Relaxed crystal structures

Ho3Ni3C2 (Imm2), relaxed in r2SCAN:
{"group": "Imm2", "cell": {"a": 3.534, "b": 4.461, "c": 16.044}, "sites": [["Ho", "2a", 0, 0, 0], ["Ho", "2b", 0, 0.5, 0.1838], ["Ho", "2b", 0, 0.5, 0.8228], ["Ni", "2a", 0, 0, 0.4552], ["Ni", "2b", 0, 0.5, 0.364], ["Ni", "2b", 0, 0.5, 0.6409], ["C", "4d", 0, 0.1525, 0.5729]]}

HoNiC (P42/mmc), relaxed in r2SCAN:
{"group": "P4_2/mmc", "cell": {"a": 3.6, "c": 6.842}, "sites": [["Ho", "2e", 0, 0, 0.25], ["Ni", "2b", 0.5, 0.5, 0], ["C", "2c", 0, 0.5, 0]]}
